Relaxed structures from a DFT study of Si on Ga's site at the Ga core of the 30° Shockley partial in GaAs (F-43m)

They can include metastable forms and reference structures, such as a clean host or a free molecule. Learned potentials proposed many of the starting structures, and made any amorphous part.

The defect in the dipole's cell (As288Ga287Si, net moment 1 μB), relaxed in r2SCAN:
576
Lattice="21.4436 -19.6645 0.9696 20.3312 19.6645 -0.8532 0 0 16.0337" pbc="T T T"
As 12.493 9.404 -0.362
Ga 28.726 10.224 -0.282
As 17.194 6.132 -0.187
As 24.15 6.126 -0.152
Ga 19.513 6.942 -0.153
Ga 26.453 6.943 -0.202
As 19.488 9.396 -0.163
As 26.428 9.391 -0.206
Ga 14.825 10.217 -0.238
Ga 21.804 10.209 -0.156
As 14.85 12.683 -0.211
Ga 17.258 3.679 -0.123
Ga 24.213 3.676 -0.099
As 21.806 12.663 -0.118
Ga 17.184 13.488 -0.132
Ga 24.118 13.48 -0.144
As 24.138 15.933 -0.068
Ga 15.214 0.407 0.041
As 17.242 15.946 -0.045
Ga 19.574 16.778 -0.015
As 12.967 -0.462 0.112
Ga 26.865 -2.857 0.238
Ga 12.991 -2.922 0.278
As 29.296 -6.934 0.401
As 31.652 -3.585 0.402
Ga 10.736 -6.307 0.47
Ga 31.624 -6.074 0.494
As 10.759 -3.899 0.475
As 8.397 -7.009 0.602
Ga 6.106 -2.903 0.732
Ga 34.007 -2.808 0.867
As 6.137 -0.431 0.892
Ga 3.898 0.439 0.981
As 41.185 -0.421 1.104
Ga 38.901 0.417 1.164
As 4.22 2.883 1.213
As 34.16 -0.368 1.302
Ga 6.587 3.678 1.283
As 6.638 6.14 1.375
Ga 34.489 3.761 1.52
As 34.531 6.196 1.545
Ga 8.983 6.927 1.554
Ga 11.327 10.25 1.615
As 11.428 2.805 1.676
As 32.196 2.99 1.688
As 13.689 6.128 1.717
Ga 29.913 6.984 1.67
As 29.898 9.423 1.693
As 9.584 -0.627 1.775
Ga 13.744 3.669 1.792
As 27.622 6.136 1.79
Ga 16.015 6.946 1.801
As 15.998 9.406 1.781
As 22.962 9.392 1.844
Ga 18.324 10.215 1.838
Ga 25.272 10.207 1.808
As 25.267 12.656 1.841
As 18.436 2.857 1.904
As 25.38 2.857 1.907
Ga 20.744 3.673 1.916
Ga 27.672 3.685 1.858
As 20.68 6.126 1.86
Ga 22.99 6.941 1.853
As 18.337 12.672 1.875
Ga 20.658 13.489 1.896
As 23.23 -0.419 2.042
As 30.051 -0.409 1.956
Ga 11.774 0.387 2.048
Ga 25.53 0.406 2.002
As 20.703 15.945 1.98
Ga 23.021 16.776 1.964
As 16.301 -0.419 2.091
Ga 18.59 0.408 2.056
As 18.724 -16.786 2.215
Ga 21.041 -15.955 2.182
As 21.048 -3.684 2.188
Ga 16.416 -2.872 2.208
Ga 23.359 -2.87 2.19
As 21.106 -13.501 2.255
Ga 16.505 -12.663 2.317
Ga 23.428 -12.683 2.267
As 16.507 -10.217 2.337
As 23.451 -10.226 2.292
Ga 18.817 -9.403 2.292
Ga 25.776 -9.415 2.337
As 18.795 -6.952 2.274
As 25.769 -6.957 2.307
Ga 14.165 -6.163 2.344
Ga 21.106 -6.137 2.257
As 14.128 -3.713 2.293
As 28.052 -3.68 2.284
Ga 30.369 -2.826 2.323
Ga 28.093 -6.138 2.379
Ga 9.566 -3.016 2.411
Ga 32.172 0.653 2.393
As 30.449 -10.258 2.481
Ga 11.884 -9.451 2.462
As 11.874 -7.016 2.486
As 32.793 -6.934 2.535
Ga 7.242 -6.199 2.624
As 7.256 -3.757 2.682
Ga 35.134 -6.152 2.757
As 35.19 -3.693 2.848
Ga 7.496 0.4 2.782
Ga 37.545 -2.89 2.943
As 2.803 -0.424 2.979
Ga 0.525 0.421 3.038
As 37.781 -0.436 3.16
Ga 35.507 0.372 3.267
As 7.802 2.821 3.273
As 35.616 2.859 3.468
Ga 10.179 3.587 3.609
As 10.164 6.074 3.587
Ga 33.381 7 3.568
As 12.495 9.406 3.646
Ga 31.079 3.852 3.698
As 31.054 6.263 3.684
Ga 12.493 6.929 3.696
Ga 28.742 10.222 3.721
As 14.934 2.853 3.838
As 28.84 2.863 3.842
As 17.191 6.13 3.822
Ga 26.464 6.953 3.801
As 19.49 9.397 3.843
As 26.435 9.401 3.8
Ga 14.826 10.221 3.775
As 14.846 12.685 3.806
As 21.917 2.855 3.931
Ga 17.253 3.674 3.887
Ga 24.216 3.674 3.907
As 24.16 6.126 3.854
Ga 19.511 6.942 3.856
Ga 21.807 10.215 3.852
As 21.817 12.67 3.887
Ga 17.179 13.489 3.884
Ga 24.132 13.492 3.862
As 24.179 15.947 3.934
Ga 22.065 0.404 4.039
Ga 28.907 0.385 3.977
As 17.233 15.946 3.98
Ga 19.564 16.776 4.003
As 12.792 -0.441 4.133
As 19.771 -0.415 4.061
As 26.628 -0.423 4.054
Ga 15.091 0.405 4.061
As 22.18 -16.783 4.179
Ga 17.579 -15.958 4.239
Ga 24.515 -15.956 4.193
As 17.579 -3.688 4.215
As 24.532 -3.692 4.219
Ga 19.879 -2.867 4.182
As 17.643 -13.502 4.304
As 24.585 -13.499 4.273
Ga 19.955 -12.681 4.269
Ga 26.92 -12.692 4.339
As 19.969 -10.225 4.294
Ga 22.285 -9.41 4.292
As 15.33 -6.96 4.341
As 22.268 -6.956 4.271
Ga 17.633 -6.138 4.278
Ga 24.587 -6.146 4.296
Ga 12.948 -2.892 4.282
Ga 26.846 -2.868 4.252
As 13.052 -10.234 4.444
As 26.952 -10.227 4.354
Ga 15.352 -9.406 4.353
As 29.298 -6.937 4.408
As 31.658 -3.585 4.399
Ga 29.286 -9.413 4.46
Ga 10.69 -6.159 4.476
Ga 31.627 -6.071 4.5
As 10.657 -3.698 4.479
As 8.395 -6.997 4.609
Ga 6.169 -2.896 4.734
As 6.374 -0.433 4.833
Ga 34.036 -2.847 4.857
Ga 4.064 0.412 4.94
Ga 32.251 0.65 4.873
As 41.146 -0.424 5.144
Ga 38.862 0.417 5.216
As 4.247 2.87 5.209
As 34.368 -0.432 5.29
Ga 6.606 3.662 5.278
As 6.649 6.129 5.371
Ga 34.51 3.761 5.488
As 34.538 6.197 5.547
As 32.229 2.975 5.642
Ga 8.99 6.921 5.559
Ga 11.327 10.251 5.623
As 11.4 2.799 5.692
As 13.683 6.119 5.728
Ga 29.904 7.008 5.715
As 29.894 9.443 5.721
Ga 13.726 3.654 5.807
Ga 27.665 3.691 5.825
As 27.618 6.143 5.8
Ga 16.01 6.94 5.81
As 15.999 9.4 5.789
Ga 18.326 10.211 5.845
Ga 25.271 10.206 5.816
As 30.238 -0.354 5.944
As 18.436 2.858 5.912
As 25.374 2.858 5.918
Ga 20.744 3.672 5.923
As 20.681 6.125 5.866
Ga 22.991 6.939 5.857
As 22.962 9.391 5.851
As 18.345 12.668 5.881
As 25.264 12.654 5.853
Ga 20.666 13.49 5.901
Ga 18.588 0.407 6.04
Ga 25.486 0.405 6.046
As 20.721 15.945 5.981
Ga 23.041 16.782 5.961
As 16.298 -0.417 6.061
As 23.199 -0.421 6.074
Ga 11.598 0.372 6.127
As 18.715 -16.785 6.227
Ga 21.035 -15.956 6.195
As 21.041 -3.685 6.203
Ga 16.404 -2.869 6.205
Ga 23.35 -2.872 6.202
As 21.105 -13.5 6.265
Ga 16.509 -12.66 6.321
Ga 23.427 -12.68 6.277
As 16.507 -10.213 6.349
As 23.453 -10.223 6.3
Ga 18.816 -9.401 6.303
Ga 25.78 -9.411 6.345
As 18.79 -6.95 6.287
As 25.776 -6.951 6.314
Ga 14.159 -6.15 6.344
Ga 21.101 -6.138 6.269
As 14.112 -3.701 6.285
As 28.073 -3.663 6.286
Ga 30.394 -2.788 6.314
Ga 11.878 -9.43 6.449
As 11.864 -6.993 6.448
Ga 28.103 -6.126 6.382
As 30.451 -10.264 6.489
As 32.789 -6.935 6.544
Ga 7.237 -6.199 6.639
Ga 9.535 -2.968 6.566
As 7.24 -3.762 6.72
Ga 35.128 -6.15 6.777
As 35.172 -3.688 6.882
As 2.87 -0.417 6.932
Ga 7.406 0.404 6.937
Ga 37.524 -2.878 6.963
As 9.576 -0.603 7.034
Ga 0.582 0.419 7.009
As 37.69 -0.417 7.216
Ga 35.4 0.454 7.344
As 7.767 2.836 7.3
As 35.6 2.907 7.483
Ga 10.155 3.582 7.624
As 10.158 6.071 7.601
Ga 33.375 7.001 7.567
Ga 31.08 3.726 7.674
As 31.076 6.177 7.684
Ga 12.488 6.927 7.703
As 12.495 9.404 7.653
Ga 28.726 10.236 7.735
As 14.94 2.846 7.846
As 28.81 2.89 7.839
As 17.193 6.131 7.83
Ga 26.453 6.948 7.81
As 26.428 9.396 7.81
Ga 14.828 10.215 7.783
As 14.855 12.679 7.812
Ga 29.003 0.451 7.904
As 21.911 2.853 7.942
Ga 17.249 3.677 7.894
Ga 24.211 3.676 7.914
As 24.15 6.127 7.864
Ga 19.512 6.942 7.863
As 19.49 9.396 7.853
Ga 21.806 10.212 7.86
As 21.812 12.667 7.897
Ga 17.188 13.487 7.887
Ga 24.124 13.489 7.871
As 24.158 15.941 7.948
As 26.709 -0.41 8.034
As 17.251 15.944 7.974
Ga 19.585 16.777 8.003
As 12.899 -0.435 8.114
As 19.727 -0.415 8.078
Ga 15.16 0.397 8.064
Ga 22.026 0.401 8.059
As 22.196 -16.785 8.178
Ga 24.53 -15.961 8.191
As 17.559 -3.683 8.224
As 24.541 -3.685 8.224
Ga 19.863 -2.866 8.192
Ga 26.857 -2.86 8.248
Ga 17.584 -15.954 8.252
As 17.642 -13.498 8.312
As 24.592 -13.503 8.273
Ga 19.956 -12.68 8.278
Ga 26.929 -12.702 8.339
As 19.972 -10.224 8.302
Ga 22.289 -9.408 8.301
As 15.313 -6.954 8.35
As 22.274 -6.953 8.278
Ga 17.619 -6.135 8.288
Ga 24.594 -6.141 8.301
Ga 12.953 -2.89 8.293
As 13.032 -10.218 8.449
As 26.954 -10.235 8.359
Ga 15.34 -9.404 8.36
As 29.294 -6.94 8.415
As 31.638 -3.589 8.407
Ga 29.286 -9.417 8.466
Ga 10.728 -6.253 8.492
Ga 31.621 -6.075 8.509
As 10.718 -3.847 8.497
As 8.398 -6.998 8.621
Ga 6.128 -2.875 8.751
Ga 33.99 -2.819 8.88
As 6.21 -0.41 8.921
Ga 3.955 0.423 8.988
As 41.208 -0.423 9.128
Ga 38.921 0.413 9.189
As 4.227 2.876 9.227
As 34.149 -0.37 9.321
Ga 6.59 3.672 9.295
As 6.641 6.136 9.39
Ga 34.5 3.761 9.521
As 34.531 6.196 9.553
Ga 8.986 6.921 9.569
Ga 11.329 10.246 9.63
As 11.415 2.794 9.698
As 32.198 3 9.703
As 13.686 6.123 9.734
Ga 29.908 6.998 9.69
As 29.895 9.435 9.715
Ga 13.727 3.661 9.808
As 27.619 6.145 9.806
Ga 16.011 6.941 9.819
As 16 9.401 9.8
Ga 25.269 10.207 9.823
As 18.428 2.856 9.922
As 25.376 2.859 9.923
Ga 20.738 3.671 9.933
Ga 27.663 3.695 9.854
As 20.677 6.124 9.876
Ga 22.987 6.94 9.868
As 22.961 9.391 9.861
Ga 18.325 10.212 9.854
As 18.342 12.67 9.892
As 25.265 12.655 9.858
Ga 20.663 13.489 9.912
As 9.511 -0.61 9.951
As 30.044 -0.412 9.976
Ga 25.52 0.408 10.02
As 20.714 15.944 9.998
Ga 23.034 16.778 9.978
As 16.268 -0.416 10.115
As 23.224 -0.419 10.062
Ga 11.695 0.364 10.094
Ga 18.565 0.406 10.076
As 18.735 -16.789 10.227
Ga 21.051 -15.958 10.197
As 21.045 -3.684 10.204
Ga 16.397 -2.867 10.227
Ga 23.356 -2.87 10.206
As 21.11 -13.503 10.271
Ga 16.506 -12.663 10.329
Ga 23.433 -12.686 10.281
As 23.453 -10.228 10.307
Ga 18.816 -9.402 10.307
As 18.792 -6.951 10.288
As 25.769 -6.959 10.322
Ga 21.104 -6.137 10.273
As 14.103 -3.695 10.307
As 28.048 -3.682 10.297
Ga 30.365 -2.834 10.33
As 16.506 -10.216 10.351
Ga 25.778 -9.418 10.35
Ga 14.152 -6.146 10.364
Ga 28.093 -6.142 10.391
Ga 32.156 0.663 10.385
As 30.451 -10.263 10.498
Ga 11.878 -9.431 10.481
As 11.861 -6.992 10.507
As 32.795 -6.939 10.547
Ga 9.547 -2.961 10.478
Ga 7.237 -6.193 10.642
As 7.252 -3.757 10.707
Ga 35.134 -6.152 10.776
As 35.188 -3.686 10.862
Ga 7.526 0.395 10.91
Ga 37.549 -2.894 10.958
As 2.835 -0.421 10.992
Ga 0.552 0.419 11.055
As 37.771 -0.439 11.183
Ga 35.499 0.385 11.262
As 7.781 2.834 11.306
As 35.634 2.862 11.468
Ga 10.157 3.58 11.62
As 10.162 6.07 11.609
Ga 33.384 6.996 11.575
Ga 31.062 3.854 11.687
As 31.054 6.263 11.704
Ga 12.49 6.925 11.712
As 12.495 9.403 11.664
Ga 28.738 10.224 11.74
As 17.187 6.124 11.839
Ga 26.458 6.955 11.817
As 26.432 9.402 11.817
Ga 14.825 10.217 11.791
As 14.848 12.684 11.821
As 14.924 2.846 11.854
As 21.914 2.854 11.947
As 28.826 2.88 11.851
Ga 17.244 3.668 11.906
Ga 24.211 3.676 11.922
As 24.156 6.127 11.87
Ga 19.507 6.938 11.873
As 19.488 9.393 11.861
Ga 21.805 10.211 11.869
As 21.815 12.667 11.905
Ga 17.182 13.486 11.899
Ga 24.13 13.488 11.879
Ga 28.895 0.411 11.963
As 17.236 15.943 11.994
As 24.174 15.945 11.957
Ga 19.567 16.776 12.015
As 19.766 -0.418 12.072
As 26.629 -0.42 12.074
Ga 15.061 0.398 12.101
Ga 22.058 0.404 12.054
As 22.187 -16.783 12.195
Ga 17.601 -15.956 12.249
Ga 24.52 -15.957 12.205
As 17.576 -3.69 12.226
As 24.536 -3.69 12.235
Ga 19.876 -2.869 12.197
As 12.749 -0.439 12.195
As 17.645 -13.501 12.316
As 24.588 -13.499 12.288
Ga 19.959 -12.68 12.283
As 19.971 -10.225 12.308
Ga 22.288 -9.409 12.307
As 22.271 -6.955 12.286
Ga 17.632 -6.141 12.293
Ga 24.591 -6.144 12.311
Ga 12.938 -2.885 12.313
Ga 26.852 -2.865 12.266
Ga 26.922 -12.691 12.351
As 26.952 -10.226 12.369
Ga 15.352 -9.408 12.366
As 15.329 -6.962 12.351
As 29.297 -6.937 12.423
As 31.651 -3.603 12.403
As 13.051 -10.238 12.453
Ga 29.286 -9.415 12.475
Ga 10.684 -6.154 12.515
Ga 31.63 -6.092 12.515
As 10.646 -3.693 12.531
As 8.39 -6.997 12.627
Ga 6.162 -2.903 12.754
Ga 34.007 -2.857 12.861
As 6.343 -0.439 12.902
Si 32.233 0.673 12.896
Ga 4.046 0.416 12.987
As 41.148 -0.423 13.151
Ga 38.865 0.421 13.227
As 4.241 2.875 13.231
As 34.296 -0.39 13.302
Ga 6.594 3.681 13.294
As 6.644 6.142 13.393
Ga 34.54 3.739 13.491
As 32.231 2.94 13.631
As 34.528 6.178 13.558
Ga 8.987 6.925 13.573
Ga 11.329 10.249 13.64
As 11.379 2.779 13.721
As 13.675 6.108 13.747
Ga 29.9 7.006 13.732
As 29.894 9.438 13.736
Ga 13.717 3.64 13.823
Ga 27.656 3.696 13.844
As 27.613 6.145 13.817
Ga 16.005 6.932 13.827
As 15.995 9.394 13.805
Ga 25.269 10.201 13.834
As 30.274 -0.331 13.917
As 18.438 2.856 13.927
As 25.369 2.858 13.933
Ga 20.745 3.672 13.94
As 20.68 6.124 13.883
Ga 22.99 6.938 13.874
As 22.96 9.389 13.869
Ga 18.323 10.206 13.862
As 25.259 12.648 13.871
As 18.341 12.663 13.898
Ga 20.662 13.486 13.917
As 20.712 15.942 13.999
Ga 23.029 16.779 13.978
As 16.315 -0.425 14.072
As 23.198 -0.423 14.086
Ga 18.6 0.406 14.054
Ga 25.482 0.408 14.063
As 18.72 -16.782 14.245
Ga 21.041 -15.953 14.21
As 21.043 -3.688 14.216
Ga 16.415 -2.876 14.223
Ga 23.352 -2.873 14.218
As 21.107 -13.497 14.281
Ga 16.505 -12.673 14.335
Ga 23.43 -12.675 14.291
As 23.457 -10.217 14.316
Ga 18.814 -9.408 14.318
As 18.791 -6.956 14.3
As 25.786 -6.939 14.331
Ga 21.102 -6.141 14.284
As 14.125 -3.715 14.294
As 28.092 -3.637 14.304
Ga 30.435 -2.802 14.338
Ga 11.619 0.369 14.255
As 16.504 -10.224 14.361
Ga 25.785 -9.403 14.361
Ga 14.167 -6.164 14.361
Ga 28.117 -6.112 14.4
As 30.451 -10.26 14.506
Ga 11.883 -9.451 14.464
As 11.875 -7.017 14.461
As 32.791 -6.936 14.562
Ga 9.529 -3.014 14.637
Ga 7.233 -6.214 14.656
As 7.227 -3.776 14.742
Ga 35.127 -6.141 14.785
As 35.168 -3.671 14.886
Ga 37.525 -2.876 14.972
As 2.838 -0.418 14.958
Ga 0.56 0.422 15.027
Ga 7.336 0.424 14.993
As 37.669 -0.412 15.209
As 9.512 -0.62 15.263
As 7.754 2.847 15.317
Ga 35.384 0.471 15.384
As 35.599 2.918 15.509
Ga 10.149 3.593 15.644
As 10.154 6.077 15.619
Ga 33.38 6.985 15.587
Ga 31.078 3.705 15.716
As 31.081 6.158 15.684
Ga 12.487 6.927 15.721
Ga 29.019 0.461 15.943
As 14.948 2.848 15.861
As 28.803 2.892 15.853
As 26.72 -0.408 16.036
As 21.913 2.852 15.958
As 19.74 -0.417 16.09
Ga 22.034 0.401 16.074
As 22.189 -16.782 16.199
Ga 24.522 -15.954 16.209
As 17.571 -3.69 16.238
As 24.547 -3.682 16.239
Ga 19.872 -2.869 16.207
Ga 17.587 -15.949 16.269
As 17.641 -13.496 16.33
As 24.588 -13.498 16.292
Ga 19.956 -12.678 16.294
As 19.973 -10.223 16.318
Ga 22.29 -9.407 16.317
As 22.277 -6.951 16.294
Ga 17.626 -6.143 16.303
Ga 24.597 -6.138 16.318
Ga 26.924 -12.694 16.36
As 26.953 -10.228 16.379
Ga 15.344 -9.416 16.376
As 15.322 -6.967 16.363
As 13.037 -10.236 16.462
Ga 29.285 -9.412 16.483
